Relaxed structures from a DFT study of an O vacancy near the interface of amorphous Al2O3 on ZnO(11-20)

They can include metastable forms and reference structures, such as a clean host or a free molecule. Learned potentials proposed many of the starting structures, and made any amorphous part.

A reaction's end (Al50HO138Zn64, charge +1), relaxed in r2SCAN:
253
Lattice="11.2082 0 0 0 10.4233 0 0 0 24.4161" pbc="T T T"
Zn 7.518 2.719 0.257
O 3.945 7.179 0.532
O 9.69 1.748 0.603
Zn 3.833 5.177 0.624
O 7.568 10.065 0.597
Zn 9.563 10.216 0.596
O 7.55 4.618 0.736
Zn 1.866 2.632 0.801
O 1.871 4.634 0.769
Zn 1.99 7.927 0.775
Zn 7.638 7.943 0.813
O 2.006 9.826 0.834
Zn 3.752 0.086 0.938
O 3.786 2.096 0.861
Zn 9.31 5.255 0.938
O 9.473 7.29 0.852
O 6.731 2.102 2.214
Zn 6.744 0.147 2.302
Zn 10.353 2.543 2.262
O 4.733 4.673 2.304
Zn 6.642 5.231 2.276
Zn 4.833 7.829 2.26
Zn 1.041 0 2.37
O 1.047 1.988 2.41
Zn 4.89 2.704 2.401
O 10.415 4.542 2.385
O 6.692 7.229 2.373
Zn 10.491 7.833 2.428
O 4.888 9.817 2.353
O 10.392 9.789 2.358
Zn 1.045 5.245 2.477
O 1.137 7.199 2.458
O 9.491 1.99 3.95
Zn 7.632 2.652 3.859
O 7.602 4.628 3.946
O 3.932 7.228 3.94
O 7.632 9.825 3.916
Zn 3.924 0.013 3.965
Zn 9.505 0.013 3.973
O 3.922 1.997 3.97
Zn 2.039 2.594 3.992
O 2.032 4.576 4.025
Zn 3.878 5.247 3.964
Zn 9.48 5.198 4.004
O 9.516 7.182 4.028
Zn 7.653 7.843 3.954
Zn 2.065 7.866 4.034
O 2.05 9.833 4.005
Zn 6.732 0.036 5.54
O 6.735 2.013 5.54
Zn 1.123 0.004 5.62
O 1.119 1.981 5.63
Zn 4.859 2.622 5.577
Zn 10.455 2.594 5.551
O 4.828 4.61 5.583
O 10.455 4.576 5.607
Zn 1.115 5.202 5.645
Zn 6.7 5.219 5.557
O 6.72 7.208 5.605
Zn 4.847 7.831 5.554
Zn 10.518 7.812 5.593
O 4.871 9.798 5.577
O 10.461 9.79 5.595
O 1.181 7.186 5.679
Zn 7.671 2.65 7.149
Zn 7.764 7.812 7.122
O 3.949 1.959 7.202
O 9.525 1.972 7.192
Zn 2.076 2.59 7.235
O 7.625 4.639 7.206
Zn 3.935 5.213 7.218
Zn 9.532 5.156 7.237
O 9.557 7.146 7.206
O 2.085 9.774 7.225
O 7.679 9.765 7.15
Zn 3.95 10.402 7.199
Zn 9.549 10.421 7.223
O 2.08 4.576 7.253
O 4.054 7.209 7.334
Zn 2.128 7.806 7.292
Zn 5.567 7.824 8.477
Zn 6.802 0.018 8.792
O 6.777 1.96 8.775
Zn 10.478 2.531 8.821
Zn 4.923 2.606 8.78
O 10.46 4.512 8.846
O 4.894 4.596 8.839
Zn 6.717 5.398 8.783
Zn 10.476 7.773 8.819
O 4.964 9.669 8.751
O 10.463 9.743 8.845
Zn 1.11 10.396 8.819
O 1.15 1.945 8.858
Zn 1.115 5.13 8.877
O 1.136 7.124 8.878
H 3.852 7.204 9.503
O 7.647 4.558 10.284
Zn 7.604 7.672 10.312
O 7.698 9.636 10.327
Zn 3.924 10.338 10.309
O 9.571 1.83 10.436
O 3.998 1.913 10.367
Zn 7.735 2.571 10.371
O 9.489 7.083 10.378
O 2.054 9.725 10.396
Zn 2.107 2.488 10.499
O 2.01 4.488 10.5
Zn 3.883 4.97 10.464
Zn 9.541 5.086 10.499
O 3.779 7.028 10.456
Zn 1.875 7.796 10.544
Zn 9.567 10.252 10.553
O 4.918 9.714 11.881
O 6.796 1.806 11.999
Zn 10.63 2.351 12.016
Zn 6.799 5.077 11.996
Zn 6.816 10.201 12.038
Zn 4.893 2.45 12.063
O 10.505 4.33 12.069
O 4.903 4.481 12.079
Zn 10.379 7.604 12.082
Zn 4.868 7.762 12.08
O 1.302 1.769 12.154
Zn 1.13 5.059 12.242
O 6.694 7.064 12.172
O 10.522 9.577 12.187
Zn 1.188 10.237 12.17
O 1.154 7.136 12.264
O 7.996 4.091 13.093
O 8.075 9.233 13.141
O 9.161 6.469 13.154
O 2.668 9.373 13.182
O 3.732 6.758 13.334
O 9.296 1.509 13.403
O 3.732 1.584 13.364
Al 7.746 2.412 13.407
O 2.466 4.147 13.367
Al 7.815 7.543 13.547
Al 4.148 10.301 13.488
Al 9.633 4.801 13.641
Al 3.996 5.003 13.582
Al 2.269 7.734 13.589
Al 2.183 2.377 13.792
Al 9.575 9.919 13.901
O 0.185 5.537 14.341
O 0.552 2.866 14.351
O 5.549 9.942 14.41
O 11.088 0.241 14.596
Al 10.378 1.932 14.839
O 6.769 1.978 14.796
O 4.913 4.212 14.84
O 9.917 8.301 14.807
O 9.492 3.692 15.074
O 1.356 8.112 15.096
Al 11.138 7.059 15.165
Al 1.255 4.337 15.301
O 7.484 7.309 15.298
Al 6.773 0.247 15.37
O 8.539 10.364 15.495
O 2.415 0.382 15.678
O 2.727 5.546 15.678
Al 0.98 9.856 15.714
O 2.504 2.983 15.751
Al 6.154 3.205 15.937
Al 3.774 4.144 16.244
O 6.857 4.845 16.243
O 4.946 7.701 16.31
Al 8.94 7.778 16.256
Al 6.278 6.513 16.414
O 10.118 1.803 16.599
O 10.276 6.645 16.64
Al 9.948 3.561 16.785
Al 3.157 1.496 16.851
O 4.642 2.668 16.905
O 0.341 4.361 16.87
Al 3.422 6.736 16.974
O 6.313 0.067 17.052
Al 9.429 0.166 17.084
O 11.083 9.727 17.206
O 7.266 2.735 17.341
O 4.532 5.362 17.454
Al 5.01 9.114 17.62
O 1.713 6.812 17.725
O 8.683 8.79 17.656
O 3.906 0.048 17.834
Al 7.411 4.568 17.908
Al 0.162 5.908 17.988
O 7.186 6.584 17.982
O 9.177 4.426 18.149
Al 7.008 1.252 18.222
O 2.142 1.611 18.425
O 3.869 7.877 18.409
O 8.659 0.727 18.619
O 2.767 4.165 18.879
Al 7.575 8.084 18.866
Al 11.098 9.038 18.867
Al 4.492 4.505 19.039
Al 1.311 3.057 19.113
O 10.674 7.315 19.126
Al 2.348 7.654 19.149
O 6.13 9.103 19.136
Al 2.82 0.15 19.195
O 6.249 4.173 19.226
O 1.626 9.251 19.307
O 10.853 2.386 19.367
O 0.37 4.752 19.404
Al 9.953 3.949 19.747
O 6.27 1.476 19.909
Al 9.669 1.263 20.087
O 10.378 9.953 20.204
O 8.629 2.776 20.315
Al 5.718 10.257 20.444
Al 6.953 3.135 20.515
O 2.17 6.649 20.497
O 8.142 7.727 20.493
Al 9.792 6.961 20.647
Al 2.322 4.813 20.684
O 3.91 10.313 20.654
O 4.186 4.739 20.789
O 1.758 3.049 20.883
O 9.464 5.231 20.911
O 6.867 4.381 21.806
O 11.026 7.622 21.78
O 6.637 9.657 21.835
O 1.379 0.174 22.041
O 10.136 1.188 21.983
Al 10.874 9.944 21.969
Al 5.278 5.088 22.111
Al 7.097 7.788 22.115
Al 1.645 1.98 22.219
O 5.451 6.848 22.153
Al 1.601 7.099 22.155
Al 3.137 10.121 22.341
O 1.836 5.279 22.381
Al 8.636 4.944 22.505
O 2.929 8.281 22.546
O 3.3 1.587 22.734
O 8.469 6.792 22.793
O 8.774 3.309 23.131
Al 10.116 2.28 23.383
Al 4.576 7.931 23.414
O 0.675 2.786 23.514
O 4.626 4.181 23.516
O 10.168 9.226 23.451
O 6.125 1.581 23.645
O 10.3 5.325 23.604
Al 10.225 7.362 23.558
O 4.516 9.819 23.58
Al 6.363 10.17 23.607
Al 4.555 2.405 23.681
Al 0.844 5.081 23.784
O 6.39 8.258 23.814
O 0.875 6.992 23.932

A reaction's end (Al50HO138Zn64, charge +1), relaxed in r2SCAN:
253
Lattice="11.2082 0 0 0 10.4233 0 0 0 24.4161" pbc="T T T"
Zn 7.516 2.714 0.256
O 3.936 7.175 0.532
O 9.671 1.745 0.598
Zn 3.82 5.173 0.621
O 7.556 10.062 0.608
Zn 9.549 10.211 0.601
O 7.539 4.615 0.725
Zn 1.853 2.628 0.798
O 1.859 4.632 0.765
Zn 1.98 7.924 0.783
Zn 7.622 7.945 0.837
O 1.992 9.823 0.83
Zn 3.738 0.084 0.94
O 3.773 2.093 0.856
Zn 9.297 5.256 0.939
O 9.459 7.291 0.855
O 6.713 2.093 2.211
Zn 6.724 0.138 2.313
Zn 10.335 2.535 2.261
O 4.718 4.665 2.299
Zn 6.625 5.225 2.263
Zn 4.814 7.82 2.27
O 1.03 1.981 2.404
Zn 4.873 2.697 2.401
O 10.398 4.533 2.382
O 6.676 7.222 2.392
Zn 10.469 7.826 2.443
O 4.87 9.809 2.352
O 10.375 9.783 2.362
Zn 1.025 10.415 2.367
Zn 1.027 5.24 2.473
O 1.117 7.193 2.456
O 9.47 1.981 3.947
Zn 7.609 2.637 3.859
O 7.579 4.612 3.931
O 3.906 7.22 3.939
O 7.613 9.805 3.921
Zn 9.481 0.003 3.976
O 3.899 1.983 3.962
Zn 2.019 2.585 3.989
O 2.01 4.567 4.021
Zn 3.857 5.242 3.958
Zn 9.455 5.185 3.997
O 9.486 7.167 4.03
Zn 7.622 7.823 3.998
Zn 2.034 7.851 4.047
O 2.023 9.82 4.004
Zn 3.897 10.421 3.963
O 6.715 1.971 5.534
Zn 6.67 5.223 5.526
Zn 6.713 10.411 5.549
O 1.09 1.965 5.62
Zn 4.842 2.595 5.57
Zn 10.431 2.583 5.55
O 4.81 4.581 5.568
O 10.418 4.565 5.607
Zn 1.074 5.198 5.628
Zn 4.832 7.816 5.57
Zn 10.431 7.801 5.627
O 4.847 9.788 5.569
O 10.419 9.781 5.607
Zn 1.082 10.409 5.612
O 1.104 7.178 5.67
O 6.704 7.199 5.66
Zn 7.672 2.607 7.117
O 7.629 4.587 7.146
O 3.92 1.931 7.187
O 9.517 1.943 7.199
Zn 2.051 2.572 7.22
O 2.03 4.554 7.232
Zn 3.872 5.209 7.171
Zn 9.512 5.193 7.228
O 7.636 9.741 7.195
O 2.042 9.758 7.214
Zn 3.908 10.367 7.184
Zn 9.509 10.385 7.241
O 3.975 7.183 7.251
O 9.46 7.173 7.25
Zn 2.078 7.782 7.277
Zn 7.591 7.767 7.309
Zn 6.675 0.087 8.708
Zn 6.633 5.203 8.667
O 6.755 2.033 8.787
Zn 4.855 2.588 8.773
Zn 10.488 2.551 8.791
O 10.449 4.53 8.83
O 4.818 4.562 8.797
Zn 5.084 7.702 8.827
Zn 10.447 7.782 8.837
O 4.911 9.692 8.764
Zn 1.112 10.389 8.821
O 1.147 1.946 8.868
Zn 1.114 5.149 8.866
O 1.099 7.133 8.884
O 10.445 9.761 8.877
Zn 7.479 6.95 10.242
O 7.628 4.662 10.313
H 7.814 9.035 10.267
Zn 3.908 10.356 10.33
O 3.989 1.92 10.385
Zn 7.724 2.597 10.389
Zn 3.897 5.153 10.436
O 3.984 7.127 10.378
O 9.434 7.086 10.386
Zn 2.106 7.754 10.447
O 2.057 9.715 10.388
O 7.726 9.994 10.353
O 9.59 1.947 10.455
Zn 2.118 2.54 10.49
O 2.04 4.534 10.485
Zn 9.601 5.054 10.512
Zn 9.704 10.4 10.59
O 4.923 9.724 11.883
O 6.796 1.861 12.029
Zn 10.421 7.619 12.038
Zn 4.864 7.74 12.037
O 1.332 1.778 12.147
Zn 10.678 2.39 12.051
Zn 4.872 2.481 12.063
O 10.553 4.357 12.078
O 4.859 4.499 12.081
Zn 6.734 5.01 12.105
Zn 1.228 10.236 12.142
Zn 1.176 5.109 12.22
O 6.705 7.013 12.194
O 1.2 7.165 12.208
O 10.553 9.598 12.187
Zn 6.765 10.257 12.213
O 8.05 4.107 13.089
O 9.215 6.487 13.147
O 8.115 9.222 13.101
O 2.681 9.398 13.196
O 9.315 1.514 13.401
O 3.746 1.597 13.381
Al 7.78 2.437 13.429
O 2.455 4.162 13.387
O 3.741 6.778 13.372
Al 7.851 7.536 13.525
Al 4.16 10.314 13.485
Al 3.98 5.025 13.607
Al 2.276 7.753 13.565
Al 9.684 4.826 13.65
Al 2.192 2.384 13.789
Al 9.598 9.921 13.898
O 0.557 2.866 14.345
O 0.203 5.549 14.344
O 5.627 9.999 14.342
O 11.102 0.248 14.604
Al 10.39 1.931 14.848
O 6.8 2.009 14.814
O 4.92 4.219 14.844
O 9.93 8.315 14.812
O 9.508 3.699 15.073
O 1.367 8.119 15.083
Al 11.15 7.072 15.163
Al 1.27 4.343 15.292
O 7.502 7.313 15.279
Al 6.8 0.282 15.384
O 8.554 10.376 15.487
O 2.438 0.374 15.69
O 2.74 5.546 15.682
Al 0.997 9.857 15.713
O 2.509 2.981 15.753
Al 6.159 3.221 15.95
O 6.869 4.857 16.244
Al 3.778 4.145 16.254
O 4.962 7.719 16.309
Al 8.949 7.782 16.251
Al 6.295 6.528 16.403
O 10.123 1.81 16.605
O 10.286 6.651 16.636
Al 9.96 3.57 16.786
Al 3.165 1.498 16.858
O 4.649 2.671 16.909
O 0.352 4.368 16.865
Al 3.433 6.742 16.971
O 6.317 0.081 17.05
Al 9.441 0.168 17.086
O 11.095 9.73 17.206
O 7.269 2.748 17.353
O 4.541 5.368 17.456
O 8.689 8.801 17.646
Al 5.018 9.118 17.631
O 1.723 6.819 17.722
O 3.92 0.055 17.847
Al 7.42 4.583 17.912
Al 0.171 5.912 17.985
O 7.201 6.599 17.973
O 9.187 4.437 18.148
Al 7.013 1.262 18.23
O 2.147 1.612 18.427
O 3.881 7.877 18.41
O 8.664 0.73 18.619
O 2.775 4.165 18.876
Al 7.587 8.097 18.864
Al 11.11 9.04 18.867
Al 4.498 4.515 19.044
Al 1.318 3.059 19.113
O 10.679 7.318 19.124
Al 2.358 7.656 19.149
O 6.141 9.116 19.137
Al 2.827 0.154 19.202
O 6.256 4.189 19.23
O 1.637 9.252 19.307
O 10.859 2.39 19.367
O 0.38 4.755 19.402
Al 9.96 3.954 19.748
O 6.274 1.484 19.914
Al 9.675 1.266 20.088
O 10.383 9.955 20.197
O 8.633 2.783 20.309
Al 6.96 3.144 20.517
O 2.171 6.651 20.496
O 8.146 7.734 20.491
Al 5.723 10.263 20.45
Al 9.794 6.968 20.647
Al 2.321 4.816 20.684
O 3.916 10.313 20.659
O 4.186 4.745 20.791
O 1.763 3.049 20.883
O 9.471 5.237 20.91
O 6.869 4.388 21.809
O 11.027 7.641 21.777
O 6.638 9.657 21.841
O 1.377 0.17 22.036
O 10.13 1.181 21.979
Al 10.872 9.935 21.967
Al 5.278 5.09 22.115
Al 7.096 7.791 22.119
Al 1.643 1.977 22.217
O 5.451 6.851 22.153
Al 1.598 7.105 22.154
Al 3.136 10.12 22.343
O 1.826 5.282 22.379
Al 8.641 4.947 22.506
O 2.928 8.28 22.545
O 3.297 1.584 22.731
O 8.472 6.797 22.787
O 8.774 3.308 23.123
Al 10.11 2.272 23.38
Al 4.573 7.929 23.418
O 0.668 2.774 23.511
O 4.62 4.179 23.514
O 10.159 9.229 23.454
O 6.121 1.58 23.645
O 10.293 5.328 23.605
Al 10.215 7.368 23.563
O 4.512 9.817 23.584
Al 6.358 10.168 23.615
Al 4.55 2.402 23.681
Al 0.836 5.09 23.784
O 6.388 8.254 23.819
O 0.867 6.996 23.93

A reaction's end (Al50HO138Zn64, charge +1), relaxed in r2SCAN:
253
Lattice="11.2082 0 0 0 10.4233 0 0 0 24.4161" pbc="T T T"
Zn 7.511 2.719 0.247
O 3.933 7.178 0.519
O 9.686 1.748 0.598
Zn 3.82 5.177 0.614
O 7.56 10.064 0.593
Zn 9.553 10.217 0.593
O 7.544 4.616 0.726
Zn 1.858 2.632 0.798
O 1.862 4.632 0.762
Zn 1.978 7.928 0.767
Zn 7.636 7.939 0.796
O 1.993 9.826 0.83
Zn 3.739 0.088 0.93
O 3.777 2.097 0.855
Zn 9.303 5.254 0.934
O 9.468 7.289 0.851
O 6.719 2.102 2.208
Zn 4.816 7.83 2.241
Zn 6.73 0.148 2.295
Zn 10.341 2.543 2.26
O 4.72 4.67 2.293
Zn 6.626 5.226 2.26
O 6.673 7.224 2.345
O 4.875 9.818 2.344
Zn 1.025 -0.001 2.363
O 1.035 1.987 2.403
Zn 4.877 2.703 2.396
O 10.403 4.541 2.383
O 1.121 7.199 2.446
Zn 10.478 7.835 2.429
O 10.376 9.79 2.36
Zn 1.034 5.245 2.467
Zn 7.62 2.659 3.849
O 9.476 1.99 3.947
O 7.587 4.632 3.933
O 3.919 7.233 3.915
Zn 7.624 7.84 3.917
O 7.611 9.822 3.916
Zn 3.902 0.01 3.953
Zn 9.484 0.014 3.972
O 3.906 1.993 3.959
Zn 2.025 2.593 3.988
O 2.02 4.574 4.014
Zn 9.463 5.201 3.997
Zn 3.865 5.254 3.951
O 9.487 7.187 4.024
Zn 2.055 7.864 4.02
O 2.028 9.831 4.002
Zn 6.7 0.057 5.526
O 6.721 2.026 5.531
Zn 10.438 2.6 5.547
Zn 6.681 5.209 5.547
Zn 4.828 7.842 5.545
Zn 1.096 0.002 5.614
O 1.097 1.978 5.621
Zn 4.837 2.619 5.567
O 4.814 4.601 5.563
O 10.43 4.581 5.603
Zn 1.094 5.193 5.63
O 1.139 7.177 5.643
O 6.694 7.198 5.583
Zn 10.498 7.811 5.584
O 4.852 9.81 5.568
O 10.429 9.789 5.6
Zn 7.821 7.913 6.928
Zn 7.661 2.621 7.149
O 7.659 9.803 7.149
Zn 9.547 0.015 7.241
O 3.928 1.966 7.192
O 9.523 1.983 7.199
Zn 2.049 2.581 7.234
O 2.042 4.562 7.239
O 7.626 4.625 7.187
Zn 3.895 5.192 7.189
Zn 9.529 5.162 7.244
O 3.961 7.177 7.206
O 9.536 7.155 7.225
O 2.053 9.771 7.216
Zn 3.914 10.411 7.181
Zn 2.067 7.796 7.262
O 6.76 1.945 8.779
Zn 10.482 2.534 8.83
Zn 4.894 2.59 8.783
O 10.457 4.516 8.848
O 4.862 4.584 8.811
Zn 6.707 5.196 8.792
Zn 4.851 7.778 8.825
Zn 10.488 7.779 8.836
O 4.896 9.722 8.764
Zn 1.112 10.39 8.838
Zn 6.747 10.398 8.799
O 1.151 1.945 8.874
Zn 1.117 5.14 8.879
O 1.137 7.128 8.879
O 10.454 9.748 8.851
H 6.629 7.072 9.055
O 7.664 4.527 10.321
O 7.684 9.638 10.335
O 9.578 1.826 10.443
O 3.997 1.939 10.387
Zn 7.733 2.531 10.38
O 3.974 7.115 10.421
O 9.523 7.071 10.397
O 2.062 9.708 10.396
Zn 3.905 10.382 10.358
Zn 2.119 2.537 10.503
O 2.047 4.531 10.491
Zn 3.909 5.129 10.452
Zn 9.556 5.072 10.516
Zn 2.09 7.747 10.481
Zn 7.69 7.709 10.538
Zn 9.568 10.253 10.564
O 4.928 9.728 11.898
O 6.802 1.817 12.02
Zn 10.648 2.346 12.021
Zn 6.802 5.069 12.029
O 1.319 1.77 12.147
Zn 4.895 2.482 12.072
O 10.534 4.327 12.074
O 4.908 4.505 12.076
Zn 10.462 7.594 12.079
Zn 4.864 7.75 12.081
Zn 1.206 10.227 12.15
Zn 6.811 10.217 12.075
Zn 1.16 5.074 12.233
O 1.218 7.14 12.227
O 6.723 7.06 12.221
O 10.533 9.575 12.191
O 8.022 4.101 13.109
O 8.092 9.231 13.137
O 9.205 6.476 13.153
O 2.679 9.388 13.193
O 9.31 1.511 13.408
O 3.748 1.594 13.373
Al 7.764 2.422 13.421
O 2.479 4.152 13.371
O 3.753 6.767 13.392
Al 4.16 10.309 13.499
Al 9.666 4.803 13.647
Al 4.008 5.011 13.588
Al 7.863 7.544 13.582
Al 2.288 7.743 13.583
Al 2.195 2.383 13.783
Al 9.59 9.921 13.902
O 0.203 5.537 14.346
O 0.567 2.865 14.353
O 5.568 9.957 14.416
O 11.099 0.241 14.602
Al 10.394 1.932 14.845
O 6.786 1.989 14.808
O 4.923 4.214 14.847
O 9.914 8.3 14.816
O 9.513 3.693 15.081
O 1.359 8.114 15.087
Al 11.145 7.061 15.165
Al 1.268 4.335 15.309
O 7.5 7.305 15.318
Al 6.787 0.259 15.38
O 8.55 10.369 15.497
O 2.434 0.371 15.69
O 2.729 5.539 15.7
Al 0.994 9.854 15.714
O 2.517 2.978 15.754
Al 6.164 3.212 15.946
O 6.871 4.849 16.25
Al 3.782 4.145 16.252
O 4.958 7.709 16.317
Al 8.952 7.772 16.276
Al 6.282 6.512 16.426
O 10.13 1.802 16.605
O 10.291 6.641 16.644
Al 9.959 3.559 16.793
Al 3.168 1.497 16.852
O 4.654 2.674 16.917
O 0.354 4.354 16.883
Al 3.43 6.74 16.977
O 6.325 0.073 17.059
Al 9.44 0.167 17.085
O 11.092 9.724 17.205
O 7.28 2.741 17.349
O 4.55 5.371 17.456
Al 5.019 9.119 17.622
O 1.72 6.819 17.729
O 8.695 8.793 17.667
O 3.922 0.057 17.843
Al 7.424 4.572 17.915
Al 0.174 5.908 17.993
O 7.199 6.587 17.99
Al 7.017 1.258 18.227
O 9.191 4.433 18.155
O 2.145 1.61 18.42
O 3.877 7.883 18.412
O 8.668 0.73 18.621
O 2.773 4.165 18.863
Al 7.58 8.09 18.871
Al 11.104 9.039 18.867
Al 4.499 4.504 19.036
Al 1.317 3.056 19.102
O 10.68 7.315 19.127
O 6.135 9.106 19.14
Al 2.825 0.154 19.195
O 6.256 4.177 19.229
Al 2.356 7.662 19.151
O 1.631 9.255 19.309
O 10.858 2.391 19.365
O 0.385 4.758 19.418
Al 9.962 3.954 19.754
O 6.276 1.48 19.913
Al 9.675 1.266 20.086
O 10.383 9.954 20.203
O 8.635 2.781 20.316
Al 5.719 10.262 20.443
Al 6.959 3.138 20.517
O 2.173 6.654 20.495
O 8.145 7.731 20.498
Al 9.794 6.965 20.644
Al 2.312 4.817 20.67
O 3.912 10.317 20.656
O 4.181 4.741 20.782
O 1.766 3.045 20.872
O 9.464 5.237 20.913
O 6.864 4.385 21.808
O 11.023 7.628 21.778
O 6.636 9.66 21.835
O 1.376 0.176 22.04
O 10.134 1.187 21.981
Al 10.873 9.942 21.968
Al 5.272 5.09 22.105
O 5.446 6.851 22.145
Al 7.093 7.79 22.112
Al 1.642 1.983 22.213
Al 1.597 7.098 22.152
Al 3.132 10.124 22.337
O 1.825 5.276 22.37
Al 8.632 4.947 22.505
O 2.922 8.283 22.542
O 3.294 1.589 22.731
O 8.461 6.794 22.798
O 8.769 3.308 23.125
Al 10.111 2.28 23.379
Al 4.568 7.932 23.406
O 0.669 2.796 23.505
O 4.62 4.183 23.51
O 10.165 9.226 23.452
O 6.119 1.583 23.641
O 10.292 5.324 23.601
Al 10.222 7.362 23.556
O 4.508 9.821 23.576
Al 6.356 10.171 23.604
Al 4.548 2.407 23.677
Al 0.836 5.07 23.773
O 6.379 8.259 23.808
O 0.869 6.986 23.926
